Relaxed structures from a DFT study of interstitial B at the 90° Shockley partial in Si (Fd-3m)

They can include metastable forms and reference structures, such as a clean host or a free molecule. Learned potentials proposed many of the starting structures, and made any amorphous part.

The defect in the dipole's cell (BSi576, charge -1), relaxed in r2SCAN:
577
Lattice="18.8602 -18.9094 0.0129 21.0645 18.9094 -0.0214 0 0 15.3992" pbc="T T T"
Si 19.652 -16.149 0.02
Si 21.838 -15.351 0.02
Si 15.094 -12.979 0.007
Si 21.744 -12.995 0.014
Si 17.311 -12.191 0.013
Si 23.926 -12.168 0.012
Si 10.555 -9.874 0.009
Si 17.272 -9.827 0.011
Si 23.893 -9.83 0.008
Si 19.494 -9.045 0.011
Si 19.519 -6.684 0.012
Si 28.308 -5.979 0.012
Si 8.259 -5.893 0.008
Si 15.068 -5.892 0.004
Si 21.745 -5.895 0.009
Si 28.357 -3.66 0.001
Si 15.164 -3.526 0.004
Si 21.85 -3.536 0.011
Si 34.732 -3.533 0.04
Si 3.679 -2.764 0.022
Si 17.436 -2.75 0.006
Si 24.08 -2.738 0.004
Si 17.736 -0.4 0.015
Si 36.647 -0.389 0.004
Si 1.096 0.397 0.038
Si 19.976 0.402 0
Si 7.349 2.79 0.003
Si 20.269 2.752 0.008
Si 13.749 2.9 0.018
Si 29.429 3.314 0.027
Si 22.526 3.534 0.009
Si 15.957 3.617 0.009
Si 36.26 3.569 -0.011
Si 29.407 5.741 0.012
Si 22.629 5.894 0.005
Si 16.017 5.954 0.01
Si 31.629 6.635 -0.009
Si 18.228 6.725 0.005
Si 24.88 6.654 0.007
Si 24.901 9.025 0.003
Si 11.643 9.076 -0.008
Si 18.243 9.074 0.008
Si 27.139 9.802 0.011
Si 13.838 9.867 0.028
Si 20.455 9.856 0.001
Si 20.415 12.213 0.001
Si 27.107 12.183 0
Si 15.98 13.021 0.016
Si 22.629 12.992 -0.003
Si 22.533 15.351 -0.002
Si 18.063 16.16 0.008
Si 30.483 -2.738 0.066
Si 3.358 -0.402 0.085
Si 30.255 -0.387 0.108
Si 7.634 0.426 0.073
Si 13.796 12.21 0.059
Si 13.347 0.619 0.264
Si 11.136 0.62 1.258
B 31.288 0.391 1.684
Si 11.717 -3.427 1.806
Si 10.584 2.872 1.762
Si 16.338 -16.132 1.94
Si 18.539 -15.34 1.945
Si 18.434 -12.983 1.938
Si 25.033 -12.958 1.923
Si 13.942 -12.22 1.935
Si 20.639 -12.197 1.937
Si 13.914 -9.84 1.927
Si 20.599 -9.841 1.934
Si 27.19 -9.811 1.907
Si 9.436 -9.056 1.937
Si 29.408 -9.079 1.929
Si 16.148 -9.045 1.938
Si 22.805 -9.046 1.935
Si 29.39 -6.757 1.933
Si 16.17 -6.674 1.941
Si 22.824 -6.697 1.934
Si 9.435 -6.649 1.927
Si 18.414 -5.898 1.938
Si 25.037 -5.922 1.925
Si 11.685 -5.828 1.868
Si 25.114 -3.574 1.927
Si 4.834 -3.545 1.949
Si 18.513 -3.535 1.942
Si 27.34 -2.858 1.936
Si 14.052 -2.699 1.908
Si 20.761 -2.746 1.932
Si 33.618 -2.67 1.948
Si 27.712 -0.526 1.888
Si 21.029 -0.393 1.928
Si 33.188 -0.305 1.865
Si 23.296 0.381 1.88
Si 37.716 0.417 1.919
Si 30.708 2.426 1.873
Si 23.637 2.725 1.923
Si 4.086 2.759 1.935
Si 16.971 2.763 1.936
Si 25.948 3.442 1.91
Si 32.864 3.475 1.921
Si 6.237 3.608 1.906
Si 19.198 3.554 1.933
Si 12.717 3.737 1.922
Si 26.011 5.825 1.916
Si 19.301 5.91 1.928
Si 32.78 5.853 1.915
Si 12.739 6.045 1.93
Si 28.283 6.568 1.935
Si 21.529 6.696 1.926
Si 8.35 6.774 1.863
Si 14.95 6.759 1.932
Si 28.282 8.983 1.928
Si 14.947 9.09 1.939
Si 21.557 9.057 1.925
Si 23.786 9.835 1.923
Si 17.145 9.876 1.928
Si 17.097 12.223 1.926
Si 23.755 12.202 1.923
Si 19.297 13.005 1.923
Si 25.981 12.995 1.923
Si 19.195 15.358 1.919
Si 21.389 16.146 1.918
Si 21.084 18.507 1.926
Si 31.55 -5.891 1.997
Si 31.475 -3.534 2.027
Si 7.056 -2.712 1.957
Si 14.527 -0.37 2.009
Si 4.488 0.411 2.005
Si 16.742 0.408 1.961
Si 6.799 -0.343 2.109
Si 29.825 -0.051 2.831
Si 11.235 -0.342 3.464
Si 9.476 3.688 3.697
Si 26.087 -9.072 3.841
Si 12.778 -9.036 3.844
Si 12.789 -6.636 3.824
Si 34.762 -3.534 3.833
Si 10.656 -2.65 3.753
Si 24.292 -0.42 3.826
Si 36.642 -0.387 3.832
Si 26.529 0.296 3.765
Si 34.384 0.405 3.765
Si 13.69 2.788 3.827
Si 29.45 3.207 3.843
Si 22.531 3.535 3.84
Si 36.259 3.562 3.85
Si 29.41 5.682 3.846
Si 22.637 5.898 3.843
Si 9.458 6.013 3.765
Si 31.624 6.616 3.842
Si 18.21 6.703 3.85
Si 24.892 6.66 3.831
Si 24.918 9.039 3.838
Si 18.232 9.056 3.846
Si 20.445 9.844 3.848
Si 27.161 9.831 3.839
Si 20.406 12.201 3.845
Si 27.15 12.23 3.84
Si 15.994 13.02 3.843
Si 22.618 12.982 3.844
Si 22.515 15.341 3.841
Si 18.086 16.164 3.84
Si 19.659 -16.145 3.871
Si 21.844 -15.344 3.872
Si 15.095 -12.988 3.861
Si 21.742 -12.993 3.863
Si 17.312 -12.199 3.865
Si 23.933 -12.196 3.858
Si 10.55 -9.886 3.859
Si 23.889 -9.854 3.857
Si 17.272 -9.837 3.86
Si 19.494 -9.054 3.86
Si 19.517 -6.695 3.858
Si 26.079 -6.746 3.854
Si 28.295 -6.047 3.864
Si 15.05 -5.869 3.864
Si 21.738 -5.905 3.858
Si 8.322 -5.814 3.86
Si 28.273 -3.742 3.885
Si 21.834 -3.55 3.853
Si 15.12 -3.491 3.871
Si 8.309 -3.397 3.853
Si 3.654 -2.772 3.864
Si 24.059 -2.771 3.851
Si 17.412 -2.738 3.868
Si 3.339 -0.409 3.871
Si 17.707 -0.387 3.926
Si 1.107 0.403 3.851
Si 13.431 0.429 3.901
Si 19.971 0.402 3.877
Si 27.044 2.617 3.851
Si 20.274 2.752 3.855
Si 34.049 2.753 3.856
Si 7.304 2.893 3.858
Si 15.905 3.565 3.855
Si 15.995 5.919 3.854
Si 11.649 6.783 3.851
Si 11.641 9.103 3.856
Si 13.847 9.863 3.859
Si 13.815 12.198 3.871
Si 30.395 -2.86 4.053
Si 7.712 0.602 4.124
Si 29.763 -0.725 4.998
Si 9.913 0.609 5.127
Si 10.454 2.854 5.629
Si 11.705 -3.437 5.739
Si 27.514 -0.66 5.65
Si 33.457 -0.42 5.733
Si 37.749 0.409 5.747
Si 25.909 3.488 5.744
Si 28.265 6.586 5.746
Si 8.363 6.75 5.715
Si 16.332 -16.145 5.799
Si 18.534 -15.352 5.801
Si 18.428 -12.994 5.793
Si 25.031 -12.945 5.797
Si 13.953 -12.203 5.783
Si 20.633 -12.208 5.792
Si 20.587 -9.855 5.788
Si 13.919 -9.829 5.77
Si 27.196 -9.827 5.761
Si 9.432 -9.061 5.781
Si 22.791 -9.069 5.783
Si 29.402 -9.063 5.794
Si 16.153 -9.044 5.782
Si 9.431 -6.657 5.782
Si 16.177 -6.678 5.779
Si 22.797 -6.727 5.786
Si 29.395 -6.742 5.805
Si 25.003 -5.968 5.783
Si 31.597 -5.989 5.831
Si 18.419 -5.902 5.782
Si 11.677 -5.836 5.762
Si 4.818 -3.563 5.778
Si 25.028 -3.642 5.794
Si 18.521 -3.543 5.781
Si 27.226 -2.95 5.802
Si 33.709 -2.779 5.787
Si 7.026 -2.715 5.769
Si 14.011 -2.692 5.819
Si 20.768 -2.749 5.781
Si 21.044 -0.398 5.788
Si 4.326 0.403 5.823
Si 16.58 0.416 5.85
Si 23.281 0.397 5.761
Si 23.616 2.742 5.767
Si 4.09 2.769 5.784
Si 16.955 2.759 5.784
Si 19.191 3.547 5.776
Si 32.882 3.519 5.792
Si 6.245 3.628 5.801
Si 12.666 3.591 5.754
Si 12.71 5.937 5.76
Si 19.297 5.908 5.774
Si 25.993 5.857 5.758
Si 32.795 5.886 5.774
Si 14.917 6.718 5.775
Si 21.53 6.688 5.768
Si 21.556 9.049 5.769
Si 28.275 8.994 5.755
Si 14.931 9.062 5.78
Si 17.138 9.847 5.766
Si 23.786 9.822 5.764
Si 17.102 12.195 5.755
Si 23.75 12.189 5.764
Si 19.299 12.995 5.769
Si 25.973 12.98 5.762
Si 19.203 15.35 5.762
Si 21.398 16.144 5.768
Si 21.137 18.513 5.767
Si 31.583 -3.665 5.889
Si 6.533 -0.378 5.881
Si 14.26 -0.33 5.949
Si 30.664 2.654 5.868
Si 31.306 0.384 6.272
Si 9.815 -0.374 7.312
Si 10.403 -2.684 7.597
Si 26.644 0.335 7.6
Si 34.521 0.363 7.65
Si 9.471 3.676 7.588
Si 9.448 5.999 7.642
Si 19.665 -16.149 7.724
Si 21.848 -15.348 7.723
Si 15.082 -12.995 7.715
Si 21.751 -12.991 7.716
Si 17.302 -12.201 7.717
Si 23.933 -12.161 7.714
Si 10.55 -9.87 7.712
Si 17.264 -9.836 7.713
Si 23.902 -9.82 7.71
Si 12.785 -9.053 7.696
Si 19.487 -9.052 7.713
Si 26.109 -9.039 7.688
Si 12.811 -6.667 7.674
Si 19.509 -6.692 7.714
Si 26.123 -6.701 7.704
Si 8.256 -5.891 7.705
Si 15.066 -5.893 7.705
Si 21.733 -5.904 7.712
Si 28.338 -5.937 7.727
Si 28.381 -3.594 7.737
Si 34.807 -3.622 7.692
Si 8.181 -3.517 7.698
Si 15.162 -3.526 7.705
Si 21.823 -3.545 7.717
Si 3.68 -2.768 7.719
Si 24.05 -2.76 7.714
Si 17.434 -2.749 7.707
Si 17.733 -0.398 7.716
Si 24.363 -0.411 7.663
Si 36.737 -0.405 7.683
Si 1.118 0.398 7.745
Si 19.973 0.405 7.7
Si 27.015 2.684 7.663
Si 34.035 2.705 7.718
Si 7.348 2.788 7.702
Si 20.266 2.755 7.703
Si 13.75 2.9 7.716
Si 29.336 3.419 7.707
Si 22.523 3.538 7.696
Si 15.957 3.62 7.705
Si 36.244 3.551 7.709
Si 29.366 5.812 7.695
Si 22.626 5.897 7.697
Si 16.017 5.958 7.703
Si 31.613 6.639 7.693
Si 11.652 6.742 7.682
Si 18.229 6.727 7.699
Si 24.878 6.656 7.69
Si 24.898 9.026 7.693
Si 11.646 9.064 7.689
Si 18.243 9.076 7.697
Si 13.851 9.831 7.715
Si 27.139 9.796 7.686
Si 20.457 9.852 7.696
Si 13.827 12.162 7.744
Si 20.417 12.207 7.695
Si 27.105 12.18 7.687
Si 16.018 12.953 7.69
Si 22.631 12.986 7.693
Si 22.533 15.346 7.693
Si 18.107 16.139 7.695
Si 30.6 -2.845 7.845
Si 3.372 -0.405 7.788
Si 7.631 0.424 7.774
Si 13.348 0.618 7.963
Si 31.189 -0.618 8.401
Si 11.136 0.618 8.956
Si 33.364 -0.6 9.434
Si 11.716 -3.423 9.506
Si 10.585 2.87 9.461
Si 16.347 -16.144 9.642
Si 18.544 -15.344 9.645
Si 18.435 -12.987 9.638
Si 25.032 -12.962 9.624
Si 13.903 -12.256 9.635
Si 20.64 -12.197 9.637
Si 13.895 -9.863 9.627
Si 20.6 -9.841 9.633
Si 27.188 -9.822 9.609
Si 16.133 -9.061 9.639
Si 29.406 -9.099 9.626
Si 9.432 -9.043 9.636
Si 22.807 -9.042 9.635
Si 29.397 -6.782 9.634
Si 16.161 -6.684 9.642
Si 22.827 -6.692 9.634
Si 9.433 -6.64 9.626
Si 18.405 -5.904 9.64
Si 25.041 -5.911 9.627
Si 11.684 -5.823 9.567
Si 4.831 -3.552 9.649
Si 25.123 -3.56 9.63
Si 18.503 -3.539 9.645
Si 33.75 -2.898 9.64
Si 14.053 -2.695 9.609
Si 20.75 -2.748 9.639
Si 21.022 -0.394 9.632
Si 27.556 -0.437 9.58
Si 23.286 0.393 9.601
Si 37.737 0.406 9.626
Si 23.619 2.74 9.62
Si 4.09 2.756 9.637
Si 16.972 2.77 9.636
Si 32.743 3.378 9.624
Si 25.916 3.482 9.617
Si 6.238 3.605 9.607
Si 19.201 3.559 9.634
Si 12.718 3.734 9.621
Si 32.728 5.795 9.614
Si 19.3 5.917 9.629
Si 25.993 5.858 9.617
Si 12.742 6.04 9.629
Si 28.254 6.626 9.633
Si 21.532 6.696 9.626
Si 8.348 6.766 9.563
Si 14.954 6.751 9.633
Si 28.269 9.021 9.622
Si 14.954 9.079 9.642
Si 21.556 9.057 9.626
Si 23.787 9.831 9.622
Si 17.153 9.86 9.63
Si 17.113 12.202 9.632
Si 23.753 12.198 9.624
Si 19.308 12.992 9.625
Si 25.982 12.986 9.621
Si 19.209 15.342 9.623
Si 21.398 16.139 9.619
Si 21.101 18.501 9.63
Si 31.593 -6.024 9.706
Si 27.341 -2.795 9.655
Si 7.053 -2.714 9.657
Si 14.529 -0.367 9.71
Si 4.487 0.407 9.713
Si 16.745 0.413 9.664
Si 30.382 2.646 9.687
Si 31.579 -3.708 9.762
Si 6.798 -0.346 9.813
Si 29.749 0.35 9.904
Si 11.235 -0.34 11.164
Si 34.31 0.349 11.424
Si 9.476 3.683 11.397
Si 26.088 -9.07 11.539
Si 12.778 -9.029 11.543
Si 12.79 -6.63 11.523
Si 28.298 -6.041 11.55
Si 10.655 -2.648 11.454
Si 24.305 -0.402 11.545
Si 36.601 -0.405 11.498
Si 26.539 0.344 11.525
Si 34.011 2.711 11.52
Si 13.692 2.79 11.529
Si 36.231 3.537 11.529
Si 9.457 6.007 11.465
Si 31.615 6.636 11.543
Si 24.889 6.667 11.549
Si 24.915 9.044 11.546
Si 27.148 12.233 11.546
Si 22.617 12.979 11.55
Si 18.104 16.152 11.547
Si 19.663 -16.149 11.57
Si 21.846 -15.345 11.571
Si 15.078 -13.007 11.553
Si 21.743 -12.994 11.562
Si 17.3 -12.209 11.559
Si 23.933 -12.196 11.558
Si 10.55 -9.871 11.555
Si 23.891 -9.853 11.556
Si 17.267 -9.845 11.557
Si 19.49 -9.056 11.558
Si 19.518 -6.696 11.557
Si 26.085 -6.743 11.551
Si 15.05 -5.866 11.564
Si 21.74 -5.901 11.557
Si 8.32 -5.811 11.562
Si 28.321 -3.736 11.558
Si 34.808 -3.6 11.597
Si 15.12 -3.488 11.571
Si 21.84 -3.545 11.554
Si 8.308 -3.395 11.554
Si 3.652 -2.778 11.568
Si 24.065 -2.755 11.551
Si 17.411 -2.735 11.571
Si 3.333 -0.415 11.58
Si 17.713 -0.384 11.628
Si 1.098 0.398 11.565
Si 13.431 0.431 11.602
Si 19.982 0.405 11.588
Si 26.996 2.682 11.569
Si 20.277 2.756 11.559
Si 7.305 2.889 11.559
Si 29.326 3.438 11.625
Si 22.534 3.538 11.554
Si 15.907 3.567 11.559
Si 29.361 5.824 11.583
Si 15.996 5.922 11.561
Si 22.636 5.901 11.55
Si 18.211 6.706 11.557
Si 11.649 6.773 11.55
Si 11.642 9.091 11.556
Si 18.231 9.061 11.561
Si 13.856 9.829 11.576
Si 20.446 9.843 11.554
Si 27.158 9.837 11.552
Si 13.833 12.151 11.609
Si 20.405 12.2 11.556
Si 16.013 12.97 11.569
Si 22.511 15.337 11.55
Si 30.463 -2.884 11.669
Si 7.712 0.599 11.827
Si 29.897 -0.627 12.026
Si 9.914 0.609 12.829
Si 27.776 -0.613 13.274
Si 10.454 2.854 13.33
Si 11.705 -3.435 13.439
Si 33.412 -0.408 13.431
Si 37.676 0.397 13.449
Si 8.362 6.748 13.413
Si 16.322 -16.148 13.481
Si 18.526 -15.354 13.489
Si 18.426 -12.995 13.487
Si 25.029 -12.947 13.496
Si 13.954 -12.198 13.476
Si 20.632 -12.206 13.487
Si 13.922 -9.825 13.465
Si 20.592 -9.849 13.485
Si 27.195 -9.829 13.458
Si 9.433 -9.056 13.485
Si 22.797 -9.056 13.479
Si 29.402 -9.067 13.487
Si 16.156 -9.041 13.479
Si 9.432 -6.654 13.483
Si 16.181 -6.675 13.477
Si 22.813 -6.708 13.481
Si 29.391 -6.749 13.492
Si 31.584 -5.966 13.53
Si 18.423 -5.899 13.481
Si 25.021 -5.933 13.474
Si 11.678 -5.833 13.461
Si 4.818 -3.563 13.483
Si 25.084 -3.594 13.478
Si 18.528 -3.54 13.48
Si 27.296 -2.892 13.466
Si 33.675 -2.766 13.485
Si 7.026 -2.716 13.471
Si 14.011 -2.691 13.519
Si 20.777 -2.745 13.483
Si 21.068 -0.395 13.497
Si 4.325 0.402 13.525
Si 23.313 0.395 13.496
Si 23.622 2.742 13.486
Si 30.657 2.682 13.482
Si 4.089 2.768 13.484
Si 16.957 2.759 13.487
Si 19.194 3.548 13.481
Si 25.91 3.493 13.496
Si 32.874 3.525 13.459
Si 6.244 3.627 13.501
Si 12.666 3.592 13.456
Si 12.709 5.938 13.464
Si 19.298 5.908 13.48
Si 25.994 5.863 13.482
Si 32.799 5.891 13.46
Si 28.256 6.621 13.511
Si 14.918 6.717 13.488
Si 21.53 6.688 13.477
Si 21.556 9.049 13.476
Si 28.27 9.016 13.486
Si 14.931 9.061 13.506
Si 23.786 9.823 13.474
Si 17.134 9.852 13.49
Si 17.095 12.203 13.502
Si 23.75 12.19 13.471
Si 19.292 13.001 13.481
Si 25.973 12.979 13.47
Si 19.192 15.358 13.486
Si 21.389 16.146 13.479
Si 21.089 18.51 13.469
Si 31.541 -3.642 13.584
Si 6.533 -0.379 13.584
Si 14.261 -0.329 13.649
Si 16.581 0.417 13.55
Si 31.22 0.381 13.568
Si 9.817 -0.374 15.012
Si 10.405 -2.684 15.297
Si 26.832 0.289 15.273
Si 9.472 3.68 15.288
Si 9.448 6.003 15.341
Si 12.79 -9.052 15.393
Si 26.096 -9.053 15.383
Si 12.813 -6.667 15.372
Si 26.101 -6.721 15.396
Si 8.183 -3.518 15.398
Si 24.461 -0.397 15.379
Si 34.413 0.401 15.385
Si 27.085 2.647 15.377
Si 34.055 2.753 15.383
Si 11.651 6.752 15.383
